Relaxed structures: P6/mmm NbAu2(11-20) on P-42m AgIn5Se8(001)

6 cells of NbAu2(11-20) on 4 of AgIn5Se8(001), with [1-10-3] along [010]; the film is strained by +2.0% and +0.2% in the plane and −0.9% along its normal. The learned potential PET-MAD placed the film on the substrate, for up to three pairs of terminations. DFT then relaxed up to 6 Å on each side of the interface, with the rest of the substrate held and the rest of the film rigid, and the same atoms of each slab alone.

The interface (8 Ag, 60 Au, 40 In, 30 Nb and 64 Se atoms), relaxed in r2SCAN+rVV10:
202
Lattice="0 11.6184 0 -11.6184 0 0 0 0 46.08" pbc="T T F"
Ag -0.003 0.003 6.55
Ag -0.003 5.813 6.55
Se -7.252 1.457 6.687
Se -1.731 1.735 6.747
Se -9.887 4.085 6.746
Se -4.375 4.37 6.682
Se -7.252 7.266 6.687
Se -1.731 7.544 6.747
Se -9.887 9.894 6.746
Se -4.375 10.179 6.682
In -8.605 0.021 8.245
In -5.807 2.91 8.188
In -8.605 5.831 8.245
In -3.013 5.795 8.242
In -5.807 8.72 8.188
In -3.013 11.604 8.242
In -11.617 2.909 8.291
In -11.617 8.718 8.291
Se -10.284 1.287 9.92
Se -4.516 1.35 9.942
Se -7.105 4.465 9.944
Se -1.339 4.527 9.92
Se -10.284 7.096 9.92
Se -4.516 7.16 9.942
Se -7.105 10.274 9.944
Se -1.339 10.336 9.92
In -8.714 2.905 11.253
In -2.905 2.905 11.253
In -8.714 8.714 11.253
In -2.905 8.714 11.253
Se -7.115 1.306 12.56
Se -1.306 1.306 12.56
Se -10.313 4.504 12.56
Se -4.504 4.504 12.56
Se -7.115 7.115 12.56
Se -1.306 7.115 12.56
Se -10.313 10.313 12.56
Se -4.504 10.313 12.56
In -8.714 0 14.241
In -2.905 0 14.241
In -5.809 2.905 14.241
In 0 2.905 14.241
In -8.714 5.809 14.241
In -2.905 5.809 14.241
In -5.809 8.714 14.241
In 0 8.714 14.241
Se -10.017 1.601 15.756
Se -4.208 1.601 15.756
Se -7.41 4.208 15.756
Se -1.601 4.208 15.756
Se -10.017 7.41 15.756
Se -4.208 7.41 15.756
Se -7.41 10.017 15.756
Se -1.601 10.017 15.756
Ag -5.809 0 17.12
Ag 0 0 17.12
Ag -5.809 5.809 17.12
Ag 0 5.809 17.12
Se -7.41 1.601 18.483
Se -1.601 1.601 18.483
Se -10.017 4.208 18.483
Se -4.208 4.208 18.483
Se -7.41 7.41 18.483
Se -1.601 7.41 18.483
Se -10.017 10.017 18.483
Se -4.208 10.017 18.483
In -8.714 0 19.998
In -2.905 0 19.998
In -5.809 2.905 19.998
In 0 2.905 19.998
In -8.714 5.809 19.998
In -2.905 5.809 19.998
In -5.809 8.714 19.998
In 0 8.714 19.998
Se -10.313 1.306 21.679
Se -4.504 1.306 21.679
Se -7.115 4.504 21.679
Se -1.306 4.504 21.679
Se -10.313 7.115 21.679
Se -4.504 7.115 21.679
Se -7.115 10.313 21.679
Se -1.306 10.313 21.679
In -8.714 2.905 22.987
In -2.905 2.905 22.987
In -8.714 8.714 22.987
In -2.905 8.714 22.987
Se -4.531 10.345 24.094
Se -7.086 1.332 24.28
Se -1.284 1.362 24.326
Se -7.205 7.095 24.289
Se -10.143 4.573 24.411
Se -1.276 7.208 24.385
Se -10.252 10.236 24.537
Se -4.492 4.288 24.561
In -5.84 8.735 25.707
In -11.558 2.96 25.944
In -0.816 9.373 25.936
In -2.822 11.439 25.934
In -8.643 0.099 25.995
In -5.042 2.041 25.972
In -2.821 5.784 26.005
In -8.078 5.134 26.203
Se -4.314 7.421 27.334
Se -6.945 10.352 27.396
Se -9.879 1.792 27.498
Se -1.363 4.348 27.606
Ag -4.631 0.164 28.001
Ag -6.111 5.587 28.101
Se -9.054 7.487 28.32
Se -6.507 2.533 28.389
Se -0.771 8.208 28.429
Se -1.27 0.164 28.495
Au -9.568 3.316 30.062
Au -2.043 3.14 30.172
Au -4.027 5.008 30.156
Au -0.024 5.077 30.195
Au -7.772 9.001 30.207
Au -3.868 9.021 30.188
Au -9.8 10.847 30.235
Au -7.852 1.153 30.298
Au -11.535 1.375 30.34
Nb -4.852 2.19 30.347
Nb -8.652 6.029 30.319
Au -2.074 6.926 30.298
Nb -10.631 8.006 30.33
Nb -1 9.963 30.33
Au -5.808 10.911 30.298
Nb -2.974 0.256 30.403
Au -5.832 7.069 30.359
Nb -6.767 4.128 30.457
Nb -0.009 3.162 32.524
Nb -2.004 5.103 32.511
Au -10.665 6.047 32.532
Nb -3.886 7.025 32.54
Nb -5.836 8.934 32.526
Nb -7.785 10.878 32.501
Au -0.987 0.234 32.58
Au -4.843 0.272 32.612
Nb -9.712 1.21 32.556
Au -6.786 2.177 32.584
Au -2.901 2.182 32.558
Au -8.758 4.074 32.559
Au -4.859 4.103 32.598
Au -6.841 6.008 32.626
Au -8.739 7.974 32.557
Au -0.987 7.974 32.562
Au -10.702 9.887 32.597
Au -2.912 9.927 32.572
Nb -2.928 0.242 34.858
Au -7.781 1.203 34.857
Au -0.017 1.222 34.857
Nb -4.864 2.178 34.858
Au -9.717 3.139 34.857
Au -1.953 3.158 34.857
Nb -6.801 4.115 34.858
Au -3.89 5.094 34.857
Au -0.035 5.075 34.857
Nb -8.737 6.051 34.858
Au -5.826 7.031 34.857
Au -1.971 7.012 34.857
Nb -10.674 7.987 34.858
Au -3.908 8.948 34.857
Au -7.763 8.967 34.857
Nb -0.992 9.924 34.858
Au -9.699 10.904 34.857
Au -5.844 10.885 34.857
Au -4.865 0.243 37.124
Au -0.992 0.241 37.125
Au -6.801 2.179 37.124
Au -2.929 2.178 37.125
Au -8.738 4.115 37.124
Au -4.865 4.114 37.125
Au -10.674 6.052 37.124
Au -6.802 6.05 37.125
Au -8.738 7.987 37.125
Au -0.992 7.988 37.124
Au -10.674 9.923 37.125
Au -2.928 9.925 37.124
Nb -9.704 1.21 37.25
Nb -0.022 3.146 37.25
Nb -1.959 5.083 37.25
Nb -3.895 7.019 37.25
Nb -5.831 8.956 37.25
Nb -7.768 10.892 37.25
Nb -2.925 0.242 39.258
Nb -4.861 2.179 39.258
Nb -6.798 4.115 39.258
Nb -8.734 6.051 39.258
Nb -10.67 7.988 39.258
Nb -0.988 9.924 39.258
Au -0.091 1.15 39.559
Au -7.697 1.273 39.561
Au -2.027 3.086 39.559
Au -9.633 3.21 39.561
Au -3.963 5.022 39.559
Au -11.569 5.146 39.561
Au -5.9 6.959 39.559
Au -1.887 7.082 39.561
Au -7.836 8.895 39.559
Au -3.824 9.019 39.561
Au -9.773 10.832 39.559
Au -5.76 10.955 39.561

The strained slab of P6/mmm NbAu2(11-20) alone (60 Au and 30 Nb atoms), relaxed in r2SCAN+rVV10:
90
Lattice="0 11.6184 0 -11.6184 0 0 0 0 23.04" pbc="T T F"
Au -0.073 1.173 6.835
Au -7.724 1.263 6.832
Au -2.011 3.108 6.833
Au -9.659 3.201 6.831
Au -3.95 5.042 6.831
Au -11.597 5.136 6.832
Au -5.885 6.98 6.832
Au -1.916 7.071 6.832
Au -7.822 8.916 6.832
Au -3.851 9.008 6.831
Au -9.758 10.853 6.833
Au -5.788 10.944 6.832
Nb -2.93 0.247 7.124
Nb -4.869 2.186 7.124
Nb -6.802 4.119 7.124
Nb -8.742 6.059 7.124
Nb -10.677 7.993 7.124
Nb -0.996 9.93 7.124
Nb -9.709 1.217 9.124
Nb -0.028 3.154 9.122
Nb -1.964 5.09 9.124
Nb -3.9 7.026 9.123
Nb -5.837 8.963 9.122
Nb -7.774 10.9 9.124
Au -4.87 0.247 9.251
Au -0.995 0.249 9.251
Au -6.806 2.183 9.251
Au -2.931 2.186 9.251
Au -8.742 4.12 9.251
Au -4.867 4.122 9.251
Au -10.679 6.056 9.251
Au -6.803 6.059 9.25
Au -8.74 7.995 9.251
Au -0.997 7.992 9.251
Au -10.676 9.931 9.251
Au -2.934 9.928 9.251
Nb -2.932 0.248 11.523
Au -7.784 1.209 11.523
Au -0.021 1.228 11.522
Nb -4.868 2.185 11.523
Au -9.721 3.146 11.523
Au -1.957 3.165 11.522
Nb -6.805 4.121 11.523
Au -3.894 5.101 11.522
Au -0.039 5.082 11.523
Nb -8.741 6.058 11.523
Au -5.83 7.037 11.522
Au -1.975 7.018 11.523
Nb -10.677 7.994 11.523
Au -7.767 8.974 11.522
Au -3.912 8.955 11.523
Nb -0.995 9.93 11.523
Au -9.703 10.91 11.522
Au -5.848 10.891 11.523
Au -4.869 0.249 13.789
Au -0.996 0.248 13.79
Au -6.805 2.186 13.789
Au -2.933 2.184 13.79
Au -8.742 4.122 13.789
Au -4.869 4.121 13.79
Au -10.678 6.058 13.789
Au -6.805 6.057 13.79
Au -8.742 7.993 13.79
Au -0.996 7.995 13.789
Au -10.678 9.93 13.79
Au -2.932 9.931 13.789
Nb -9.708 1.216 13.915
Nb -0.026 3.153 13.915
Nb -1.963 5.089 13.915
Nb -3.899 7.026 13.915
Nb -5.835 8.962 13.915
Nb -7.772 10.899 13.915
Nb -2.929 0.249 15.923
Nb -4.865 2.185 15.923
Nb -6.802 4.122 15.923
Nb -8.738 6.058 15.923
Nb -10.674 7.994 15.923
Nb -0.992 9.931 15.923
Au -0.095 1.156 16.224
Au -7.701 1.28 16.226
Au -2.031 3.092 16.224
Au -9.637 3.216 16.226
Au -3.967 5.029 16.224
Au -11.573 5.153 16.226
Au -5.904 6.965 16.224
Au -1.891 7.089 16.226
Au -7.84 8.902 16.224
Au -3.828 9.025 16.226
Au -9.777 10.838 16.224
Au -5.764 10.962 16.226
